Relaxed structures from a DFT study of a vacancy of Te beside a vacancy of Te in the same plane in free-standing monolayer 2H-WTe2

They can include metastable forms and reference structures, such as a clean host or a free molecule. Learned potentials proposed many of the starting structures, and made any amorphous part.

A slab (Te70W36, charge -1, net moment 1 μB), relaxed in r2SCAN+rVV10:
106
Lattice="21.2283 0 0 -10.6142 18.3843 0 0 0 20" pbc="T T F"
Te 0.082 2.154 7.953
Te 1.874 5.027 8.141
Te -8.722 17.325 8.066
Te 3.666 2.032 8.213
Te 17.524 2.125 8.228
Te 15.82 5.093 8.194
Te -3.537 8.075 8.248
Te 0.008 8.108 8.198
Te -5.212 17.325 8.216
Te 5.218 17.344 8.232
Te 7.125 2.042 8.264
Te 10.596 2.038 8.303
Te 5.346 5.133 8.287
Te 12.328 5.118 8.321
Te 7.072 8.197 8.331
Te 10.591 8.201 8.322
Te -5.302 11.205 8.271
Te 1.78 11.212 8.291
Te 5.316 11.251 8.336
Te 12.362 11.264 8.302
Te -3.501 14.248 8.263
Te -7.052 14.274 8.335
Te 0.008 14.258 8.292
Te 7.087 14.378 8.329
Te 10.59 14.383 8.29
Te -1.735 17.328 8.348
Te 1.741 17.343 8.311
Te 14.075 2.031 8.396
Te 8.84 5.122 8.391
Te 3.521 8.149 8.438
Te 14.148 8.173 8.438
Te -1.758 11.139 8.424
Te 8.834 11.281 8.412
Te 3.532 14.285 8.41
Te 8.857 17.568 8.362
W 0.374 0.199 9.867
W 1.781 2.955 9.885
W 19.538 1.774 9.958
W 0.378 6.195 10.034
W -8.862 15.433 10.038
W -7.025 18.327 9.967
W 7.068 0.014 10.073
W 10.644 0.021 10.126
W 17.416 0.084 10.082
W 8.84 3.006 10.126
W 5.383 3.076 10.066
W 12.274 3.095 10.141
W 15.848 3.203 10.123
Te -1.728 4.66 10.088
W 3.519 5.952 10.102
W 14.134 6.008 10.135
W 7.033 6.168 10.142
W 10.635 6.186 10.148
W 17.333 6.164 10.109
W -1.754 8.936 10.1
W -5.178 9.231 10.118
W 1.624 9.219 10.119
W 12.294 9.266 10.138
W 3.523 12.172 10.148
W 14.168 12.188 10.105
W -3.615 12.259 10.106
W 0.088 12.257 10.124
W 10.668 12.364 10.124
W -1.761 15.229 10.106
W -5.22 15.331 10.063
W 1.689 15.333 10.134
W 5.344 15.409 10.135
W 8.86 15.443 10.095
W 3.517 18.29 10.132
W 5.364 9.235 10.156
W 8.837 9.165 10.156
W 7.022 12.352 10.152
Te 3.511 1.992 11.746
Te 8.983 17.762 11.69
Te 3.482 8.103 11.823
Te 14.163 8.18 11.825
Te -1.769 11.126 11.797
Te -7.074 14.338 11.805
Te 7.057 2.018 11.914
Te 14.101 2.033 11.871
Te 17.67 2.177 11.902
Te 1.722 4.811 11.893
Te 5.3 5.068 11.93
Te 8.83 5.103 11.891
Te -5.303 11.224 11.95
Te 8.854 11.301 11.882
Te 12.381 11.291 11.945
Te -3.54 14.275 11.921
Te 3.533 14.298 11.872
Te 7.123 14.425 11.934
Te 10.632 14.449 11.891
Te -1.782 17.333 11.857
Te -5.304 17.365 11.851
Te -8.797 17.491 11.85
Te 10.579 2.029 11.963
Te 12.34 5.117 11.965
Te 15.837 5.089 12.047
Te -0.001 8.022 11.967
Te -3.526 8.073 11.97
Te 7.067 8.18 11.976
Te 10.605 8.204 11.975
Te 1.757 11.193 11.972
Te 5.312 11.255 11.972
Te -0.018 14.261 11.952
Te 1.737 17.348 11.955
Te 5.271 17.382 12.004

A slab (Te70W36, charge -1, net moment 1 μB), relaxed in HSE06:
106
Lattice="21.1208 0 0 -10.5604 18.2912 0 0 0 20" pbc="T T F"
Te 0.066 1.999 7.952
Te 1.821 5.04 7.951
Te 5.377 5.068 8.15
Te -8.738 17.195 8.145
Te 3.559 2.01 8.198
Te 7.102 2.002 8.241
Te 15.78 5.095 8.244
Te -3.562 8.176 8.25
Te 3.506 8.158 8.247
Te -5.222 17.237 8.24
Te 8.768 17.274 8.247
Te 10.601 2.021 8.319
Te 8.835 5.069 8.311
Te 7.037 8.141 8.323
Te 1.75 11.156 8.317
Te -7.012 14.201 8.31
Te -3.489 14.197 8.32
Te 10.548 14.224 8.321
Te -1.713 17.248 8.328
Te 5.292 17.294 8.314
Te 14.127 2.048 8.372
Te 12.314 5.087 8.362
Te 10.54 8.142 8.352
Te 14.054 8.144 8.381
Te -1.75 11.131 8.37
Te -5.289 11.181 8.361
Te 5.271 11.174 8.364
Te 8.78 11.19 8.359
Te 12.299 11.189 8.352
Te 0.022 14.195 8.358
Te 3.533 14.219 8.365
Te 7.04 14.237 8.364
Te 1.797 17.272 8.358
Te 17.767 2.186 8.504
Te -0.052 7.909 8.502
W 1.592 3.145 9.792
Te -1.668 5.021 9.76
W 0.066 0.076 9.869
W 3.481 6.007 9.874
W 5.332 3.078 9.972
W -7.042 18.231 9.971
W 10.585 0.007 10.13
W 17.588 0.035 10.104
W 8.811 3.019 10.092
W 12.324 3.04 10.143
W 7.032 6.08 10.064
W 10.542 6.104 10.14
W 14.097 6.082 10.15
W 17.276 6.28 10.09
W 1.726 9.133 10.105
W 5.236 9.093 10.11
W 8.776 9.151 10.144
W -3.51 12.194 10.143
W 3.493 12.167 10.146
W 10.543 12.214 10.144
W 14.066 12.207 10.139
W -5.25 15.249 10.091
W -1.753 15.218 10.13
W 1.772 15.236 10.15
W -8.79 15.257 10.062
W 5.29 15.282 10.146
W 8.825 15.308 10.109
W -3.515 18.289 10.067
W 3.575 18.288 10.15
W 15.827 3.197 10.157
W -5.262 9.142 10.15
W -1.891 9.089 10.159
W 12.281 9.168 10.156
W 0.027 12.147 10.15
W 7.03 12.2 10.159
W -1.191 2.294 10.288
W 0.931 5.978 10.284
Te 3.371 2.117 11.598
Te 6.99 2.038 11.847
Te 5.176 5.055 11.785
Te 3.412 7.939 11.825
Te -5.311 17.316 11.846
Te -8.829 17.376 11.784
Te 8.912 17.469 11.821
Te 10.549 2.032 11.926
Te 14.114 2.052 11.931
Te 17.72 2.145 11.927
Te 8.755 5.054 11.891
Te 12.304 5.082 11.931
Te -0.037 7.967 11.928
Te 6.997 8.081 11.901
Te 10.526 8.13 11.947
Te 14.057 8.142 11.925
Te -1.76 11.141 11.935
Te 5.254 11.125 11.924
Te -5.29 11.193 11.933
Te 8.787 11.186 11.946
Te 12.303 11.209 11.946
Te -3.526 14.237 11.925
Te 0.005 14.204 11.931
Te 3.537 14.217 11.933
Te -7.04 14.279 11.89
Te 7.074 14.277 11.923
Te 10.581 14.29 11.9
Te -1.772 17.282 11.893
Te 1.782 17.282 11.931
Te 0.331 3.873 12.049
Te 15.833 5.116 12.027
Te -3.555 8.12 12.023
Te 1.757 11.113 11.951
Te 5.334 17.31 11.953

A slab (Te70W36, charge -2), relaxed in r2SCAN+rVV10:
106
Lattice="21.2283 0 0 -10.6142 18.3843 0 0 0 20" pbc="T T F"
Te 0.07 2.001 7.943
Te 1.84 5.07 7.945
Te 3.565 2.029 8.241
Te 5.389 5.108 8.194
Te -8.802 17.294 8.192
Te 7.122 2.02 8.276
Te 15.853 5.112 8.258
Te -3.574 8.228 8.258
Te 3.527 8.207 8.302
Te 7.078 8.183 8.348
Te 1.75 11.216 8.339
Te 10.607 14.294 8.347
Te -5.263 17.337 8.276
Te 5.314 17.391 8.338
Te 8.809 17.358 8.301
Te 10.642 2.035 8.356
Te 14.19 2.067 8.446
Te 8.874 5.098 8.384
Te 12.361 5.111 8.373
Te 10.603 8.18 8.381
Te -1.769 11.191 8.447
Te 5.298 11.24 8.377
Te 8.832 11.244 8.422
Te 12.371 11.243 8.38
Te -5.32 11.253 8.372
Te -7.051 14.281 8.383
Te -3.515 14.281 8.355
Te 0.011 14.279 8.381
Te 3.541 14.298 8.42
Te 7.069 14.307 8.377
Te -1.736 17.346 8.395
Te 1.793 17.365 8.381
Te 17.855 2.194 8.49
Te -0.046 7.955 8.49
Te 14.147 8.175 8.48
Te -1.67 5.05 9.645
W 1.559 3.186 9.801
W 0.056 0.112 9.904
W 3.469 6.027 9.906
W 5.355 3.107 10.015
W -7.089 18.325 10.014
W 7.046 0.019 10.115
W 17.66 0.06 10.132
W 8.84 3.01 10.141
W 7.041 6.131 10.11
W 17.367 6.316 10.097
W 1.705 9.189 10.133
W 5.295 9.17 10.14
W 8.86 15.346 10.138
W -8.863 15.352 10.108
W -5.261 15.353 10.14
W 10.652 0.02 10.175
W 12.343 3.09 10.186
W 15.968 3.22 10.175
W 14.152 6.023 10.185
W 10.627 6.147 10.186
W -1.878 9.075 10.176
W -5.214 9.246 10.185
W 8.826 9.165 10.184
W 12.311 9.236 10.2
W 0.052 12.241 10.186
W 3.509 12.205 10.176
W 14.145 12.238 10.185
W -3.58 12.28 10.186
W 7.039 12.279 10.19
W 10.63 12.289 10.184
W -1.766 15.28 10.175
W 1.747 15.335 10.187
W 5.338 15.374 10.176
W 3.578 18.35 10.186
W -1.228 2.344 10.283
W 0.893 6.022 10.284
Te 3.348 2.154 11.616
Te 5.172 5.093 11.83
Te 3.439 8.003 11.832
Te -8.899 17.489 11.83
Te 8.943 17.537 11.829
Te 7.003 2.059 11.906
Te 14.197 2.074 11.926
Te 8.796 5.085 11.915
Te 14.159 8.169 11.905
Te -1.772 11.182 11.926
Te 3.551 14.293 11.941
Te -7.081 14.355 11.914
Te -5.357 17.42 11.905
Te -1.791 17.377 11.919
Te 10.595 2.045 11.982
Te 17.846 2.152 11.975
Te 12.362 5.107 12.006
Te -0.015 7.984 11.977
Te 7.03 8.133 11.953
Te 10.585 8.171 12.005
Te 1.763 11.168 11.991
Te 5.28 11.191 11.969
Te 8.832 11.245 11.957
Te -5.316 11.255 12.006
Te 12.371 11.263 12.005
Te -3.548 14.317 11.982
Te 0.001 14.282 11.988
Te 7.103 14.349 11.968
Te 10.626 14.362 11.952
Te 1.786 17.373 11.988
Te 5.363 17.405 11.991
Te 0.272 3.929 12.057
Te 15.941 5.13 12.054
Te -3.547 8.143 12.054

A slab (Te70W36, charge -2, net moment 2 μB), relaxed in r2SCAN+rVV10:
106
Lattice="21.2283 0 0 -10.6142 18.3843 0 0 0 20" pbc="T T F"
Te 0.064 1.989 7.914
Te 1.857 5.076 7.912
Te 3.535 2.048 8.282
Te 5.354 5.138 8.293
Te -3.543 8.217 8.329
Te 3.55 8.216 8.319
Te -8.849 17.316 8.296
Te 8.811 17.327 8.307
Te 7.101 2.037 8.354
Te 10.634 2.043 8.438
Te 14.177 2.048 8.444
Te 17.78 2.118 8.449
Te 8.871 5.102 8.422
Te 15.898 5.091 8.355
Te 7.094 8.183 8.413
Te 1.762 11.232 8.396
Te 5.31 11.244 8.434
Te -7.058 14.285 8.423
Te -3.527 14.287 8.434
Te 0.004 14.292 8.445
Te 3.537 14.298 8.438
Te 7.07 14.293 8.433
Te 10.614 14.28 8.418
Te -5.289 17.349 8.357
Te -1.756 17.357 8.434
Te 1.78 17.365 8.443
Te 5.307 17.37 8.403
Te 12.392 5.11 8.463
Te -0.024 8.048 8.454
Te 10.622 8.17 8.467
Te 14.164 8.169 8.483
Te -5.306 11.233 8.468
Te -1.759 11.209 8.457
Te 8.846 11.235 8.453
Te 12.389 11.233 8.463
Te -1.641 5.041 8.94
W 1.495 3.221 9.803
W -0.059 0.149 9.951
W 3.389 6.088 9.952
W 5.305 3.106 10.079
W 17.496 6.276 10.145
W -7.112 18.375 10.081
W 7.05 0.019 10.182
W 10.622 0.004 10.234
W 14.182 0 10.231
W 17.714 0.019 10.158
W -1.299 2.476 10.177
W 8.827 3.051 10.208
W 12.399 3.057 10.246
W 15.936 3.117 10.223
W 0.746 6.01 10.178
W 7.07 6.132 10.177
W 14.194 6.094 10.247
W -1.829 9.132 10.221
W -5.247 9.173 10.248
W 1.753 9.174 10.159
W 5.293 9.167 10.189
W 8.836 9.193 10.246
W 0.029 12.235 10.232
W 3.52 12.241 10.223
W -3.525 12.26 10.246
W 7.073 12.26 10.241
W 10.612 12.263 10.246
W -8.849 15.332 10.178
W -5.299 15.345 10.209
W -1.772 15.315 10.234
W 1.774 15.32 10.237
W 5.311 15.338 10.223
W 8.856 15.353 10.189
W 10.608 6.117 10.253
W 12.382 9.199 10.266
W -7.076 12.272 10.254
Te 3.261 2.21 11.67
Te 5.135 5.12 11.859
Te 3.456 8.021 11.902
Te -8.945 17.517 11.855
Te 8.934 17.507 11.913
Te 10.596 2.049 12.024
Te 14.199 2.045 12.027
Te 6.979 2.075 11.96
Te 17.878 2.127 11.966
Te 0.083 4.033 11.987
Te 8.792 5.089 12.012
Te 12.397 5.101 12.042
Te 0.021 7.962 11.965
Te 7.038 8.142 12.006
Te 10.602 8.163 12.05
Te 14.179 8.16 12.031
Te -5.295 11.232 12.039
Te -1.745 11.188 12.013
Te 1.772 11.164 12.014
Te 5.286 11.196 12.01
Te 8.837 11.241 12.042
Te -3.551 14.317 12.029
Te 0.002 14.286 12.027
Te 3.55 14.291 12.019
Te 7.099 14.337 12.012
Te 10.62 14.35 12.002
Te -7.086 14.359 12.011
Te -5.382 17.436 11.959
Te -1.804 17.386 12.003
Te 1.785 17.37 12.028
Te 5.37 17.397 12.005
Te 16.006 5.096 12.062
Te -3.489 8.119 12.088
Te 12.383 11.253 12.055

A slab (Te70W36, charge -2), relaxed in r2SCAN+rVV10:
106
Lattice="21.2283 0 0 -10.6142 18.3843 0 0 0 20" pbc="T T F"
Te 0.084 2.048 7.929
Te 3.623 2.057 8.129
Te -8.67 17.264 8.078
Te -0.042 8.244 8.233
Te 17.455 1.927 8.259
Te 14.066 2.016 8.255
Te -3.455 8.25 8.282
Te -7.041 14.26 8.3
Te -3.503 14.298 8.33
Te 0.005 14.304 8.346
Te 10.594 14.332 8.332
Te -5.215 17.35 8.263
Te 5.179 17.252 8.258
Te -1.743 17.361 8.306
Te 8.886 17.481 8.342
Te 7.084 2.076 8.356
Te 10.596 2.059 8.362
Te 5.245 5.127 8.366
Te 8.849 5.133 8.371
Te 12.457 5.101 8.411
Te 3.491 8.151 8.383
Te 7.058 8.17 8.426
Te 10.636 8.171 8.398
Te 14.212 8.158 8.374
Te -5.286 11.226 8.364
Te 1.775 11.227 8.403
Te 5.313 11.228 8.39
Te 8.843 11.246 8.392
Te 12.385 11.231 8.365
Te -1.75 11.287 8.355
Te 3.511 14.259 8.359
Te 7.07 14.33 8.386
Te 1.744 17.357 8.398
Te 1.553 5.057 8.476
Te 16.227 5.134 8.483
W 0.426 0.107 9.86
W 19.543 1.64 9.929
W 1.783 2.653 9.925
W 3.588 0.036 9.979
W 14.166 0.023 10.146
W 5.219 3.041 10.107
W 15.723 2.964 10.138
W -0.346 6.465 10.128
W -7.063 12.264 10.14
W -3.524 12.28 10.15
W -5.289 15.326 10.089
W -1.756 15.347 10.139
W -8.802 15.361 10.058
W 8.869 15.418 10.12
W 6.834 18.271 10.086
W -3.5 18.37 10.105
W 10.555 0.013 10.153
W 12.402 2.99 10.163
W 8.843 3.097 10.16
Te -1.662 4.264 10.159
W 3.478 6.119 10.16
W 7.051 6.086 10.18
W 10.626 6.12 10.179
W 14.278 6.146 10.161
W -3.095 6.448 10.162
W -5.231 9.188 10.165
W 1.699 9.156 10.173
W 5.251 9.197 10.194
W 8.863 9.207 10.19
W 12.43 9.198 10.172
W -1.73 9.252 10.165
W -0.007 12.291 10.168
W 3.553 12.256 10.186
W 7.074 12.277 10.185
W 10.629 12.297 10.156
W 1.754 15.279 10.165
W 5.237 15.316 10.162
Te 1.468 4.892 11.709
Te 9.037 17.699 11.717
Te 17.578 1.988 11.849
Te 16.215 5.114 11.812
Te -5.319 17.392 11.848
Te 3.431 1.981 11.914
Te 7.023 2.044 11.895
Te 5.217 5.062 11.946
Te 12.47 5.092 11.925
Te -5.296 11.252 11.941
Te -7.071 14.342 11.893
Te -3.548 14.336 11.922
Te 7.108 14.388 11.936
Te 10.64 14.404 11.901
Te -8.757 17.442 11.853
Te 1.749 17.369 11.914
Te 10.589 2.049 11.959
Te 14.094 2.007 12.038
Te 8.844 5.11 11.98
Te 3.469 8.12 11.973
Te 7.057 8.157 11.956
Te 10.65 8.17 11.967
Te 14.219 8.154 11.96
Te 1.761 11.223 11.951
Te 5.315 11.239 11.991
Te -1.765 11.293 11.97
Te 8.866 11.272 11.967
Te 12.4 11.26 11.95
Te -0.019 14.32 11.97
Te 3.516 14.284 11.986
Te 5.238 17.31 12.01
Te -1.791 17.371 11.96
Te -3.45 8.246 12.051
Te -0.037 8.196 12.071

A slab (Te70W36, charge -2), relaxed in r2SCAN+rVV10:
106
Lattice="21.2283 0 0 -10.6142 18.3843 0 0 0 20" pbc="T T F"
Te -0.001 1.912 7.885
Te -1.883 5.171 7.885
Te 3.577 2.014 8.259
Te -3.591 8.234 8.312
Te -0.006 8.218 8.259
Te -8.817 17.286 8.312
Te 14.233 2.085 8.447
Te 17.902 2.165 8.399
Te 1.6 5.01 8.399
Te 15.918 5.168 8.376
Te 14.102 8.175 8.439
Te -5.327 11.253 8.411
Te -1.76 11.298 8.366
Te -7.071 14.273 8.411
Te -3.507 14.317 8.421
Te 0.047 14.333 8.443
Te 10.593 14.254 8.439
Te -5.248 17.339 8.366
Te 8.897 17.33 8.376
Te -1.716 17.387 8.444
Te 5.383 17.412 8.447
Te 7.085 2.058 8.467
Te 10.647 2.069 8.494
Te 5.206 5.103 8.495
Te 8.798 5.113 8.527
Te 12.363 5.114 8.501
Te 3.484 8.085 8.495
Te 10.567 8.155 8.529
Te 1.787 11.236 8.467
Te 5.288 11.192 8.527
Te 8.808 11.202 8.529
Te 12.352 11.217 8.489
Te 3.577 14.314 8.495
Te 7.072 14.278 8.501
Te 1.835 17.401 8.494
Te 7.019 8.138 8.56
W -1.168 3.411 9.784
W 1.565 2.667 9.939
W -0.447 6.15 9.94
W 0.115 0.169 9.975
W -3.335 6.144 9.975
W -1.767 9.208 10.093
W -7.061 18.379 10.093
W 17.84 0.07 10.163
W 5.213 3.024 10.208
W 16.057 3.159 10.163
W 3.338 6.013 10.236
W 14.177 6.159 10.238
W 1.687 9.131 10.208
W 15.903 9.198 10.187
W -7.069 12.261 10.238
W -3.532 12.256 10.196
W -0.014 12.272 10.219
W -5.304 15.326 10.196
W -1.739 15.338 10.231
W 8.884 15.326 10.238
W 12.378 15.302 10.187
W -3.532 18.365 10.219
W 10.643 0.019 10.271
W 14.253 0.059 10.261
W 8.847 3.059 10.292
W 12.45 3.065 10.278
W 6.989 6.075 10.326
W 10.59 6.114 10.32
W 5.217 9.144 10.326
W 8.81 9.172 10.339
W 12.375 9.178 10.287
W 7.051 12.243 10.32
W 3.534 12.261 10.292
W 10.597 12.257 10.287
W 1.8 15.336 10.271
W 5.341 15.379 10.278
Te 18.288 2.388 11.663
Te 1.034 4.682 11.734
Te 3.322 1.999 11.911
Te 16.159 5.181 11.912
Te -0.146 8.006 11.912
Te -3.461 8.094 11.888
Te -8.873 17.469 11.887
Te 9.028 17.532 11.912
Te 7.002 2.023 12.018
Te 14.341 2.122 12.026
Te 14.195 8.173 12.049
Te -5.281 11.219 12.006
Te -1.779 11.187 11.97
Te 1.715 11.181 12.018
Te -7.077 14.33 12.006
Te -3.536 14.3 11.994
Te 0.009 14.299 12.039
Te 10.637 14.336 12.049
Te -5.353 17.378 11.97
Te -1.765 17.371 12.038
Te 1.845 17.407 12.045
Te 5.47 17.488 12.026
Te 10.658 2.053 12.073
Te 5.109 5.022 12.052
Te 8.8 5.08 12.108
Te 12.445 5.108 12.069
Te 3.366 8.042 12.052
Te 7 8.127 12.115
Te 10.612 8.159 12.111
Te 5.261 11.21 12.108
Te 8.834 11.239 12.111
Te 12.399 11.244 12.06
Te 3.568 14.332 12.073
Te 7.108 14.352 12.069

A slab (Te70W36, charge -2, net moment 2 μB), relaxed in HSE06:
106
Lattice="21.1208 0 0 -10.5604 18.2912 0 0 0 20" pbc="T T F"
Te 0.055 1.967 7.914
Te 1.858 5.054 7.916
Te 3.511 2.044 8.275
Te 7.063 2.028 8.331
Te 5.337 5.113 8.265
Te -3.529 8.18 8.298
Te 3.53 8.175 8.303
Te -8.801 17.222 8.27
Te 8.764 17.23 8.277
Te -5.264 17.263 8.334
Te 10.578 2.033 8.415
Te 14.097 2.036 8.416
Te 17.679 2.097 8.433
Te 8.828 5.078 8.398
Te 12.33 5.082 8.435
Te 15.831 5.063 8.357
Te -0.028 8.005 8.439
Te 7.061 8.143 8.385
Te 10.57 8.128 8.442
Te -5.28 11.179 8.443
Te 1.752 11.18 8.367
Te 5.283 11.184 8.411
Te 8.801 11.177 8.429
Te 12.324 11.175 8.435
Te -7.022 14.211 8.404
Te -3.51 14.216 8.407
Te 0.001 14.221 8.42
Te 3.516 14.222 8.417
Te 7.035 14.219 8.412
Te 10.559 14.204 8.391
Te -1.751 17.271 8.414
Te 1.769 17.276 8.421
Te 5.273 17.278 8.381
Te 14.097 8.13 8.464
Te -1.751 11.147 8.45
Te -1.603 5.006 8.899
W 1.477 3.205 9.793
W -0.06 0.125 9.922
W 3.397 6.05 9.928
W 17.624 0.003 10.133
W 5.286 3.101 10.058
W 17.428 6.276 10.135
W 1.737 9.143 10.136
W -7.078 18.276 10.06
W 7.009 0.022 10.157
W 10.568 0.006 10.208
W 14.105 0.005 10.207
W -1.311 2.467 10.157
W 8.781 3.035 10.181
W 12.336 3.042 10.22
W 15.84 3.078 10.207
W 0.724 5.988 10.16
W 7.037 6.107 10.151
W 10.559 6.084 10.224
W 14.111 6.066 10.223
W -5.216 9.132 10.225
W -1.833 9.066 10.202
W 5.273 9.118 10.164
W 8.791 9.144 10.218
W 12.318 9.157 10.238
W -7.045 12.204 10.227
W -3.517 12.207 10.222
W 0.04 12.18 10.208
W 3.5 12.173 10.198
W 7.037 12.196 10.215
W 10.558 12.199 10.219
W -1.767 15.235 10.209
W 1.76 15.243 10.212
W -5.268 15.27 10.183
W 5.28 15.257 10.198
W 8.817 15.277 10.164
W 12.31 15.251 10.15
Te 3.248 2.201 11.645
Te 5.124 5.098 11.838
Te -8.9 17.419 11.828
Te 6.945 2.066 11.935
Te 17.767 2.095 11.943
Te 0.029 7.935 11.947
Te 3.434 7.979 11.869
Te -5.355 17.347 11.934
Te 8.889 17.417 11.892
Te 10.539 2.04 11.995
Te 14.113 2.029 12.011
Te 0.063 4.013 11.963
Te 8.751 5.065 11.98
Te 12.331 5.075 12.017
Te 15.918 5.074 12.024
Te 7.006 8.102 11.981
Te 10.549 8.122 12.018
Te 14.107 8.123 12
Te -1.737 11.13 11.976
Te 1.764 11.113 11.994
Te 5.26 11.136 11.981
Te -5.271 11.181 12.014
Te 8.792 11.181 12.012
Te 12.318 11.195 12.028
Te -3.535 14.248 12.006
Te -0.001 14.216 12.002
Te 3.528 14.214 11.99
Te -7.051 14.286 11.977
Te 7.065 14.264 11.981
Te 10.567 14.273 11.976
Te -1.798 17.299 11.972
Te 1.773 17.281 12
Te 5.337 17.303 11.977
Te -3.482 8.094 12.086

A slab (Te70W36, charge +1, net moment 1 μB), relaxed in HSE06:
106
Lattice="21.1208 0 0 -10.5604 18.2912 0 0 0 20" pbc="T T F"
Te -0.047 2.005 7.934
Te -1.808 5.055 7.934
Te 17.635 2.052 8.215
Te 3.485 2.067 8.319
Te 1.695 5.044 8.28
Te -3.54 8.095 8.331
Te 0.011 8.082 8.319
Te -1.747 11.189 8.348
Te -8.84 17.275 8.332
Te -5.264 17.281 8.348
Te 7.031 2.052 8.41
Te 10.572 2.054 8.44
Te 14.113 2.052 8.392
Te 5.236 5.102 8.431
Te 12.32 5.09 8.43
Te 15.874 5.119 8.353
Te 3.516 8.082 8.433
Te 14.063 8.127 8.39
Te -5.286 11.174 8.393
Te 1.773 11.16 8.41
Te 12.305 11.169 8.44
Te -7.047 14.223 8.393
Te -3.513 14.23 8.396
Te 0.023 14.235 8.411
Te 3.545 14.226 8.44
Te 7.048 14.222 8.43
Te 10.549 14.212 8.39
Te -1.741 17.291 8.41
Te 1.785 17.289 8.421
Te 5.313 17.293 8.392
Te 8.85 17.284 8.353
Te 8.782 5.092 8.467
Te 7.024 8.12 8.469
Te 10.545 8.127 8.467
Te 5.28 11.157 8.467
Te 8.791 11.166 8.467
W -1.581 3.153 9.786
W 0.018 0.275 10.009
W 1.459 2.923 9.95
W -0.258 5.9 9.95
W -3.274 5.976 10.009
W 3.493 0.018 10.095
W 17.692 0.098 10.106
W 15.971 3.078 10.106
W -1.758 9.112 10.095
W 7.021 0.004 10.186
W 10.58 0.012 10.218
W 14.131 0.03 10.197
W 8.784 3.043 10.235
W 5.223 3.061 10.178
W 12.373 3.06 10.219
W 3.388 6.021 10.195
W 14.113 6.117 10.193
W 1.74 9.091 10.179
W 12.344 9.131 10.236
W 15.836 9.115 10.168
W -7.037 12.197 10.203
W -3.501 12.171 10.174
W -0.005 12.175 10.186
W 3.506 12.183 10.235
W 10.56 12.222 10.237
W -1.754 15.246 10.195
W -5.291 15.271 10.174
W 1.78 15.253 10.218
W 5.316 15.282 10.219
W 8.834 15.26 10.193
W 12.292 15.253 10.168
W 6.994 6.088 10.258
W 10.572 6.093 10.254
W 5.25 9.111 10.258
W 8.782 9.135 10.269
W 7.042 12.206 10.254
Te 3.288 2.063 11.841
Te 17.979 2.251 11.791
Te 1.34 4.839 11.843
Te -0.09 7.913 11.842
Te 16.048 5.089 11.883
Te -3.439 7.992 11.868
Te -8.879 17.414 11.868
Te 8.911 17.451 11.883
Te 6.971 2.029 11.994
Te 10.589 2.044 12.012
Te 14.226 2.083 11.962
Te 5.162 5.046 12.011
Te 8.783 5.069 12.039
Te 12.385 5.08 12.021
Te 3.431 8.046 12.01
Te 10.576 8.126 12.047
Te 14.13 8.114 12.018
Te -5.253 11.149 11.974
Te -1.756 11.105 11.954
Te 1.723 11.12 11.994
Te 5.261 11.169 12.039
Te 8.805 11.193 12.047
Te 12.337 11.187 12.017
Te -3.531 14.22 11.966
Te 0.002 14.214 11.99
Te 3.545 14.246 12.013
Te -7.052 14.265 11.974
Te 7.072 14.282 12.021
Te 10.571 14.277 12.018
Te -5.342 17.315 11.954
Te -1.77 17.284 11.99
Te 1.806 17.301 12.002
Te 5.396 17.376 11.961
Te 7.007 8.11 12.066

A slab (Te70W36, net moment 2 μB), relaxed in HSE06:
106
Lattice="21.1208 0 0 -10.5604 18.2912 0 0 0 20" pbc="T T F"
Te 0.125 1.961 7.957
Te -8.609 17.145 8.067
Te 3.61 2.021 8.151
Te -0.039 8.203 8.224
Te 13.991 1.992 8.281
Te 17.395 1.958 8.259
Te -3.459 8.196 8.257
Te -1.747 11.218 8.349
Te 12.312 11.166 8.346
Te -7.004 14.171 8.306
Te -3.488 14.216 8.324
Te 0.004 14.225 8.345
Te 10.548 14.24 8.322
Te -5.185 17.246 8.271
Te 5.144 17.181 8.256
Te -1.735 17.272 8.323
Te 8.817 17.375 8.338
Te 7.049 2.058 8.351
Te 10.546 2.051 8.376
Te 5.223 5.093 8.35
Te 8.792 5.099 8.367
Te 12.356 5.079 8.382
Te 3.478 8.105 8.372
Te 7.016 8.12 8.404
Te 10.566 8.122 8.391
Te 14.112 8.123 8.365
Te -5.269 11.162 8.358
Te 1.765 11.166 8.383
Te 5.282 11.162 8.371
Te 8.792 11.176 8.378
Te 3.499 14.187 8.366
Te 7.036 14.242 8.364
Te 1.724 17.259 8.374
Te 1.55 5.047 8.451
Te 16.05 5.117 8.484
W 0.411 0.007 9.861
W 19.463 1.545 9.945
W 1.792 2.694 9.938
W -7.003 18.284 9.992
W 15.668 2.939 10.136
W 5.203 3.031 10.107
Te -1.702 4.27 10.095
W 3.466 6.076 10.145
W -3.16 6.4 10.138
W -0.324 6.41 10.102
W -1.74 9.171 10.146
W -3.513 12.208 10.142
W 10.572 12.22 10.143
W 14.076 12.179 10.134
W -5.26 15.233 10.093
W -8.767 15.271 10.058
W -1.753 15.252 10.139
W 8.821 15.31 10.109
W 6.773 18.207 10.092
W -3.493 18.281 10.111
W 3.507 18.273 10.148
W 10.528 0.002 10.156
W 12.34 3.025 10.167
W 8.786 3.077 10.16
W 7.005 6.058 10.17
W 10.565 6.079 10.174
W 14.118 6.123 10.159
W -5.212 9.124 10.151
W 1.686 9.105 10.156
W 5.23 9.144 10.177
W 8.8 9.149 10.177
W 12.35 9.157 10.162
W -0.001 12.213 10.157
W 3.533 12.173 10.171
W 7.032 12.208 10.168
W 1.742 15.217 10.16
W 5.248 15.243 10.15
Te 1.472 4.878 11.695
Te 8.959 17.567 11.717
Te 16.062 5.103 11.8
Te 3.435 1.954 11.898
Te 6.988 2.032 11.904
Te 10.539 2.042 11.95
Te 17.543 1.991 11.879
Te 5.191 5.037 11.942
Te -5.277 11.181 11.929
Te -1.759 11.215 11.949
Te 1.752 11.157 11.942
Te -7.039 14.246 11.887
Te -3.529 14.245 11.925
Te 7.074 14.292 11.927
Te 10.584 14.306 11.894
Te -8.717 17.325 11.869
Te -5.287 17.283 11.859
Te -1.779 17.277 11.948
Te 1.731 17.265 11.939
Te 14.03 1.987 12.023
Te 8.784 5.084 11.974
Te 12.369 5.078 11.954
Te -0.043 8.142 12.043
Te 3.453 8.075 11.952
Te 7.013 8.112 11.951
Te 10.577 8.128 11.955
Te 14.123 8.128 11.952
Te -3.455 8.186 12.033
Te 5.285 11.172 11.977
Te 8.811 11.202 11.951
Te 12.322 11.195 11.951
Te -0.015 14.234 11.96
Te 3.508 14.205 11.958
Te 5.203 17.218 12.007
